Relaxed structures: Fd-3m CoCr2O4(100) on P63mc InN(11-20)

1 cell of CoCr2O4(100) on 1 of InN(11-20), with [01-1] along [0001]; the film is strained by +4.5% and −2.5% in the plane and −1.3% along its normal. The learned potential PET-MAD placed the film on the substrate, for up to three pairs of terminations. DFT then relaxed up to 6 Å on each side of the interface, with the rest of the substrate held and the rest of the film rigid, and the same atoms of each slab alone.

The interface (9 Co, 18 Cr, 26 In, 26 N and 36 O atoms), relaxed in r2SCAN+rVV10:
115
Lattice="5.723 0 0 0 6.1322 0 0 0 56" pbc="T T F"
N 0.712 1.997 7.413
N 3.573 4.13 7.416
In 2.737 2.245 7.662
In 5.599 3.882 7.665
In 0.01 0.993 9.165
N 3.57 1.031 9.21
N 0.709 5.1 9.211
In 2.872 5.137 9.168
N 0.695 2.032 10.967
In 2.865 2.053 11.004
In 0.003 4.077 11.005
N 3.556 4.099 10.967
In 0.011 1.022 12.746
N 3.566 1.022 12.746
N 0.705 5.11 12.746
In 2.872 5.11 12.746
N 0.705 2.044 14.516
In 2.872 2.044 14.516
In 0.011 4.088 14.516
N 3.566 4.088 14.516
In 0.011 1.022 16.287
N 3.566 1.022 16.287
N 0.705 5.11 16.287
In 2.872 5.11 16.287
N 0.705 2.044 18.057
In 2.872 2.044 18.057
In 0.011 4.088 18.057
N 3.566 4.088 18.057
In 0.011 1.022 19.827
N 3.566 1.022 19.827
N 0.705 5.11 19.827
In 2.872 5.11 19.827
N 0.705 2.044 21.597
In 2.872 2.044 21.597
In 0.011 4.088 21.597
N 3.566 4.088 21.597
In 0.011 1.022 23.367
N 3.566 1.022 23.367
N 0.705 5.11 23.367
In 2.872 5.11 23.367
In 2.886 2.026 25.133
In 0.018 4.065 25.116
N 0.715 2.018 25.176
N 3.572 4.072 25.154
In 0.053 0.97 26.939
N 3.604 0.967 26.875
N 0.741 5.056 26.884
In 2.913 5.047 26.97
In 2.949 1.961 28.649
In 0.057 4.044 28.651
N 0.787 2.007 28.849
N 3.646 3.978 28.788
O 4.079 0.59 29.839
O 1.163 5.483 29.772
Cr 0.137 0.797 30.203
Co 3.027 5.155 30.261
O 5.527 1.577 31.915
O 5.466 4.236 31.915
O 2.595 1.638 32.016
Cr 4.078 2.911 31.998
Cr 1.19 2.971 32.018
O 2.665 4.273 31.995
Co 5.505 5.908 32.864
Cr 2.632 1.384 33.942
O 3.932 2.922 33.923
O 1.359 2.954 33.928
Cr 2.662 4.488 33.966
O 1.349 5.986 34.042
O 3.943 6.004 34.041
Co 5.505 2.93 35.071
O 2.624 1.238 35.938
O 2.673 4.624 35.938
Cr 1.217 5.997 36.017
Cr 4.079 5.998 36.017
O 5.487 1.239 36.097
O 5.533 4.625 36.098
Co 2.648 2.931 36.974
O 1.079 6.024 38.002
O 4.216 5.972 38.003
Cr 5.509 1.398 38.065
O 4.215 2.906 38.129
O 1.079 2.957 38.127
Cr 5.511 4.464 38.066
Co 2.647 5.999 39.156
O 5.535 1.558 40.034
O 5.486 4.305 40.034
Cr 1.217 2.932 40.113
Cr 4.079 2.931 40.113
O 2.671 1.559 40.194
O 2.626 4.305 40.193
Co 5.51 5.997 41.07
O 1.355 2.906 42.099
O 3.941 2.958 42.098
Cr 2.649 1.398 42.162
Cr 2.648 4.464 42.161
O 1.354 5.972 42.224
O 3.941 6.023 42.223
Co 5.509 2.934 43.228
O 2.649 1.236 44.13
O 2.647 4.627 44.13
Cr 1.212 6.014 44.222
Cr 4.08 5.981 44.225
O 5.489 1.251 44.273
O 5.527 4.614 44.28
Co 2.66 2.931 45.127
Cr 5.451 1.439 46.211
Cr 5.569 4.429 46.222
O 1.038 6.022 46.206
O 4.251 5.978 46.219
O 1.075 2.861 46.384
O 4.232 3 46.39
Co 2.641 6 47.515
Cr 2.595 2.931 47.99
O 2.095 4.503 48.447
O 3.105 1.373 48.472

The strained slab of Fd-3m CoCr2O4(100) alone (9 Co, 18 Cr and 36 O atoms), relaxed in r2SCAN+rVV10:
63
Lattice="5.723 0 0 0 6.1322 0 0 0 32" pbc="T T F"
O 1.379 0.253 6.707
O 4.191 5.693 6.718
Cr 5.512 0.513 7.21
Co 2.749 5.897 7.845
O 5.579 1.496 8.843
Cr 4.186 2.888 8.939
O 5.611 4.149 8.904
O 2.744 1.508 8.959
Cr 1.282 2.871 8.954
O 2.716 4.221 8.957
Co 5.6 5.831 9.803
Cr 2.739 1.306 10.914
O 1.447 2.847 10.867
O 4.021 2.856 10.87
Cr 2.736 4.404 10.931
O 1.441 5.919 11.005
O 4.033 5.921 11.003
Co 5.594 2.856 12.026
O 2.712 1.164 12.898
O 2.762 4.549 12.899
Cr 1.306 5.923 12.977
Cr 4.167 5.924 12.978
O 5.576 1.164 13.057
O 5.621 4.55 13.058
Co 2.737 2.856 13.935
Cr 5.598 1.323 15.026
Cr 5.599 4.389 15.027
O 1.168 5.95 14.963
O 4.305 5.897 14.963
O 4.304 2.832 15.089
O 1.168 2.882 15.088
Co 2.736 5.924 16.116
O 5.623 1.483 16.995
O 5.574 4.23 16.994
Cr 1.306 2.858 17.074
Cr 4.167 2.857 17.073
O 2.76 1.484 17.154
O 2.714 4.23 17.153
Co 5.598 5.923 18.031
Cr 2.738 1.323 19.122
O 1.443 2.831 19.059
O 4.029 2.884 19.059
Cr 2.736 4.389 19.122
O 1.442 5.898 19.185
O 4.029 5.948 19.184
Co 5.598 2.859 20.188
O 2.737 1.161 21.09
O 2.735 4.552 21.091
O 5.577 1.176 21.233
O 5.615 4.539 21.241
Cr 1.3 5.939 21.182
Cr 4.169 5.907 21.185
Co 2.748 2.856 22.088
Cr 5.54 1.364 23.172
Cr 5.657 4.354 23.182
O 1.126 5.948 23.166
O 4.339 5.903 23.18
O 1.164 2.786 23.345
O 4.321 2.925 23.35
Co 2.73 5.926 24.475
Cr 2.683 2.856 24.95
O 3.193 1.299 25.432
O 2.183 4.428 25.407

The strained slab of Fd-3m CoCr2O4(100) alone (9 Co, 18 Cr and 36 O atoms), relaxed in r2SCAN+rVV10:
63
Lattice="5.723 0 0 0 6.1322 0 0 0 33.6" pbc="T T F"
O 1.212 5.606 7.5
O 4.499 1.493 7.686
Cr 5.338 6.118 7.955
Co 2.493 5.144 8.741
Cr 4.213 2.028 9.508
O 5.633 3.33 9.597
O 2.734 3.403 9.611
O 5.624 0.617 9.72
O 2.74 0.679 9.698
Cr 1.285 2.049 9.7
Co 5.615 4.963 10.58
Cr 2.779 0.499 11.65
O 1.483 2.036 11.595
O 4.042 2.046 11.569
Cr 2.782 3.568 11.644
O 1.482 5.086 11.728
O 4.055 5.093 11.729
Co 5.601 2.024 12.728
O 2.751 0.33 13.618
O 2.8 3.715 13.618
Cr 1.344 5.088 13.697
Cr 4.206 5.09 13.697
O 5.614 0.33 13.777
O 5.66 3.716 13.778
Co 2.775 2.022 14.655
Cr 5.636 0.489 15.745
Cr 5.638 3.555 15.746
O 1.206 5.116 15.682
O 4.343 5.063 15.683
O 1.207 2.048 15.808
O 4.342 1.997 15.809
Co 2.774 5.09 16.836
O 5.662 0.649 17.714
O 5.613 3.396 17.714
Cr 1.344 2.023 17.793
Cr 4.206 2.022 17.793
O 2.798 0.65 17.874
O 2.753 3.396 17.873
Co 5.637 5.088 18.751
Cr 2.776 0.489 19.842
O 1.482 1.997 19.779
O 4.068 2.05 19.779
Cr 2.775 3.555 19.841
O 1.481 5.063 19.905
O 4.068 5.114 19.904
Co 5.637 2.101 20.933
O 2.76 0.321 21.803
O 2.777 3.721 21.813
O 5.674 0.338 21.877
Cr 1.348 5.064 21.894
Cr 4.22 5.093 21.887
O 5.644 3.743 22.059
Co 2.656 2.032 22.835
Cr 5.677 0.607 23.761
O 4.377 5.226 23.838
O 4.271 1.929 23.941
O 1.125 2.068 24.031
O 1.226 5.179 23.981
Cr 5.63 3.607 24.149
Co 2.839 5.633 24.962
Cr 3.961 2.088 25.849
O 4.945 3.535 25.923
O 3.112 0.677 26.375
